Relaxed point defects in ScHf6N8 (Fm-3m)

Each is one defect in a periodic cell, named by the atoms that it adds and removes. Nearby atoms may have rearranged, and its site needn't be the most stable one. Unless it was free, the lattice is the bulk crystal's, which may come from another functional.

Os in place of one Sc atom (Hf36N48OsSc5), relaxed in r2SCAN:
90
Lattice="8.9695 -4.4848 4.4848 17.939 0 0 13.4543 -4.4848 17.939" pbc="T T T"
Os 0 0 0
N 2.22 -0.001 0.001
N 6.794 -0.001 0.001
Sc 8.97 0 0
Hf 4.485 -2.242 2.242
Hf 13.454 -2.242 2.242
N 15.709 -2.233 2.233
Hf 17.94 -2.225 2.225
N 20.17 -2.232 2.232
N 6.739 -2.252 2.252
Hf 8.968 -2.26 2.26
N 11.2 -2.252 2.252
N 20.115 -4.483 4.483
N 24.689 -4.484 4.484
Hf 6.742 -2.261 4.487
N 8.97 -2.266 4.485
Hf 11.197 -2.259 4.483
N 17.939 -2.311 4.481
N 13.452 -2.175 4.485
Hf 15.692 -2.242 4.484
Hf 20.187 -2.243 4.488
N 22.427 -2.175 4.483
Hf 11.197 -4.483 6.708
Hf 15.692 -4.481 6.726
N 17.939 -4.488 6.658
Hf 20.186 -4.486 6.728
Hf 24.681 -4.487 6.71
N 26.908 -4.485 6.704
N 6.738 -2.252 6.718
Hf 8.97 -2.261 6.709
N 11.201 -2.251 6.718
Hf 13.455 -2.242 6.725
N 15.698 -2.242 6.728
Hf 17.939 -2.245 6.724
N 20.181 -2.242 6.728
Hf 22.423 -2.244 6.727
N 13.451 -4.487 6.794
N 22.426 -4.485 6.795
N 11.28 -4.486 8.966
Sc 13.454 -4.488 8.967
N 15.629 -4.488 8.969
N 20.249 -4.486 8.971
Sc 22.424 -4.484 8.97
N 24.599 -4.483 8.968
N 13.454 -2.31 8.968
N 22.425 -2.31 8.973
Hf 6.727 -2.242 8.97
Hf 15.697 -2.242 8.97
Hf 20.182 -2.244 8.966
N 13.455 -4.487 11.144
N 22.423 -4.481 11.144
Hf 11.212 -4.485 11.212
Hf 15.698 -4.481 11.214
Hf 20.181 -4.485 11.212
Hf 24.665 -4.488 11.21
N 17.94 -4.488 11.279
N 26.908 -4.483 11.28
N 17.938 -6.66 13.451
Hf 20.18 -6.725 13.458
N 26.909 -6.66 13.456
N 15.764 -4.486 13.456
Sc 17.939 -4.485 13.454
N 20.114 -4.483 13.453
N 24.734 -4.481 13.455
Sc 26.909 -4.482 13.457
N 29.083 -4.484 13.458
N 17.937 -4.485 15.629
N 26.912 -4.483 15.63
Hf 17.94 -6.725 15.696
N 20.182 -6.728 15.696
Hf 22.424 -6.724 15.7
N 24.665 -6.728 15.696
Hf 26.908 -6.727 15.699
N 29.162 -6.718 15.706
Hf 31.393 -6.709 15.715
N 33.625 -6.718 15.706
N 13.454 -4.485 15.72
Hf 15.682 -4.483 15.714
Hf 20.177 -4.484 15.696
Hf 24.671 -4.488 15.698
Hf 29.166 -4.487 15.716
N 22.423 -4.481 15.766
N 17.936 -6.794 17.941
N 26.911 -6.795 17.939
Hf 20.176 -6.726 17.936
N 22.424 -6.658 17.943
Hf 24.671 -6.728 17.94
Hf 29.166 -6.71 17.941
N 31.393 -6.704 17.939
Hf 33.621 -6.708 17.937

Os in place of one Hf atom (Hf35N48OsSc6), relaxed in r2SCAN:
90
Lattice="8.9695 -4.4848 4.4848 17.939 0 0 13.4543 -4.4848 17.939" pbc="T T T"
Hf 4.485 -2.243 2.242
N 15.697 -2.231 2.239
N 20.177 -2.223 2.246
N 6.732 -2.239 2.261
N 11.212 -2.246 2.254
N 8.97 -2.293 4.444
Sc 8.97 -4.458 4.512
N 11.127 -4.468 4.5
N 24.751 -4.47 4.502
N 17.938 -2.317 4.484
Hf 6.769 -2.23 4.502
Hf 11.168 -2.228 4.503
N 13.438 -2.171 4.49
Hf 15.705 -2.245 4.482
Hf 20.176 -2.249 4.481
N 22.438 -2.172 4.493
Hf 11.17 -4.468 6.74
Hf 15.702 -4.488 6.72
N 17.94 -4.485 6.653
Hf 20.173 -4.487 6.724
Hf 24.71 -4.466 6.741
N 26.908 -4.525 6.676
N 6.734 -2.242 6.726
Os 8.97 -2.242 6.727
N 11.205 -2.243 6.728
Hf 13.481 -2.24 6.725
N 15.681 -2.243 6.728
Hf 17.939 -2.242 6.727
N 20.197 -2.241 6.726
Hf 22.397 -2.244 6.729
N 13.44 -4.476 6.798
N 22.44 -4.479 6.798
N 11.27 -4.483 8.968
Sc 13.454 -4.485 8.97
N 15.639 -4.487 8.971
N 20.237 -4.487 8.971
Sc 22.424 -4.485 8.97
N 24.61 -4.483 8.968
Hf 6.771 -2.257 8.951
Hf 11.17 -2.255 8.953
N 13.44 -2.313 8.961
N 22.44 -2.314 8.964
N 13.469 -4.493 11.141
N 22.408 -4.49 11.141
Hf 15.738 -4.502 11.199
Hf 20.138 -4.503 11.198
Hf 24.675 -4.482 11.215
Hf 29.146 -4.481 11.219
N 26.907 -4.484 11.286
N 17.94 -4.444 11.263
N 15.781 -4.502 13.439
Sc 17.939 -4.512 13.427
N 20.097 -4.5 13.437
N 17.938 -6.676 13.495
Hf 24.671 -6.72 13.458
N 26.91 -6.653 13.455
Hf 29.142 -6.724 13.457
N 24.732 -4.482 13.455
Sc 26.909 -4.483 13.456
N 29.085 -4.484 13.457
N 17.937 -4.476 15.628
N 26.912 -4.489 15.635
Hf 17.942 -6.725 15.723
N 20.177 -6.73 15.678
Hf 22.424 -6.727 15.697
N 24.671 -6.746 15.693
Hf 26.906 -6.701 15.699
N 29.151 -6.739 15.7
Hf 31.393 -6.725 15.698
N 33.636 -6.724 15.685
Hf 15.697 -4.485 15.697
Hf 20.178 -4.494 15.697
Hf 24.666 -4.485 15.697
Hf 29.155 -4.476 15.697
N 13.456 -4.494 15.765
N 22.42 -4.48 15.759
N 17.936 -6.789 17.935
N 26.91 -6.796 17.948
Hf 20.181 -6.727 17.939
N 22.427 -6.665 17.944
Hf 24.67 -6.727 17.93
Hf 29.151 -6.727 17.939
N 31.391 -6.659 17.93
Hf 33.632 -6.727 17.948
N 20.248 -4.486 17.936
Sc 22.424 -4.487 17.937
N 24.6 -4.488 17.938
Hf 31.396 -6.753 20.179
Hf 22.421 -6.729 20.155
Hf 26.909 -6.729 20.18

Os in place of one N atom (Hf36N47OsSc6), relaxed in r2SCAN:
90
Lattice="8.9695 -4.4848 4.4848 17.939 0 0 13.4543 -4.4848 17.939" pbc="T T T"
Os 3.254 -0.009 0.012
N 6.796 -0.003 0.005
Hf 4.449 -2.224 2.226
N 6.706 -2.24 2.243
Hf 8.963 -2.23 2.233
N 11.178 -2.198 2.2
N 15.675 -2.241 2.243
Hf 13.417 -2.257 2.26
Hf 17.934 -2.254 2.257
N 20.143 -2.287 2.289
Sc 8.994 -4.483 4.486
Sc 17.929 -4.483 4.486
N 20.106 -4.483 4.485
N 24.761 -4.479 4.481
N 8.952 -2.311 4.486
N 17.935 -2.31 4.49
Hf 20.18 -2.259 4.506
Hf 6.718 -2.243 4.485
N 13.492 -2.176 4.484
Hf 15.711 -2.238 4.48
N 22.413 -2.172 4.482
Hf 11.119 -2.142 4.484
Hf 15.713 -4.481 6.738
N 17.936 -4.48 6.661
Hf 20.18 -4.464 6.711
Hf 24.658 -4.491 6.719
N 26.888 -4.483 6.657
Hf 13.42 -2.262 6.711
N 6.716 -2.246 6.718
Hf 8.96 -2.221 6.737
N 15.685 -2.249 6.724
Hf 17.941 -2.239 6.737
N 20.183 -2.232 6.735
Hf 22.421 -2.232 6.732
Hf 11.112 -4.483 6.831
N 13.489 -4.483 6.79
N 22.415 -4.487 6.794
N 11.174 -2.194 6.778
Hf 24.665 -2.27 8.949
N 11.279 -4.477 9.015
Sc 13.443 -4.485 8.961
N 15.631 -4.497 8.963
Sc 22.409 -4.495 8.965
N 24.599 -4.483 8.965
N 20.251 -4.443 8.973
N 13.442 -2.313 8.966
Hf 15.692 -2.252 8.969
N 22.427 -2.31 8.965
N 13.456 -4.483 11.145
N 22.414 -4.49 11.137
Hf 15.691 -4.481 11.197
Hf 20.18 -4.461 11.242
Hf 24.665 -4.509 11.187
Hf 29.146 -4.482 11.224
N 17.942 -4.478 11.283
N 26.896 -4.479 11.285
N 15.766 -4.486 13.415
N 24.733 -4.528 13.449
N 17.929 -6.65 13.463
Hf 20.18 -6.7 13.481
N 26.91 -6.657 13.455
Hf 29.145 -6.71 13.453
Sc 17.925 -4.477 13.467
N 20.114 -4.477 13.455
Sc 26.897 -4.474 13.457
N 29.085 -4.475 13.469
Hf 15.604 -4.482 15.599
N 17.977 -4.481 15.633
N 26.898 -4.479 15.629
N 33.598 -6.775 15.651
Hf 17.904 -6.708 15.719
N 20.17 -6.722 15.706
Hf 22.426 -6.735 15.696
N 24.668 -6.733 15.689
Hf 26.905 -6.729 15.689
N 29.139 -6.715 15.703
Hf 31.384 -6.735 15.677
Hf 20.197 -4.478 15.695
Hf 24.664 -4.504 15.716
Hf 29.142 -4.483 15.7
N 13.437 -4.484 15.768
N 22.42 -4.487 15.767
N 17.974 -6.787 17.94
N 26.9 -6.792 17.943
Hf 33.535 -6.829 17.94
Hf 20.198 -6.736 17.938
N 22.42 -6.658 17.937
Hf 24.664 -6.708 17.921
Hf 29.143 -6.717 17.948
N 31.373 -6.654 17.94
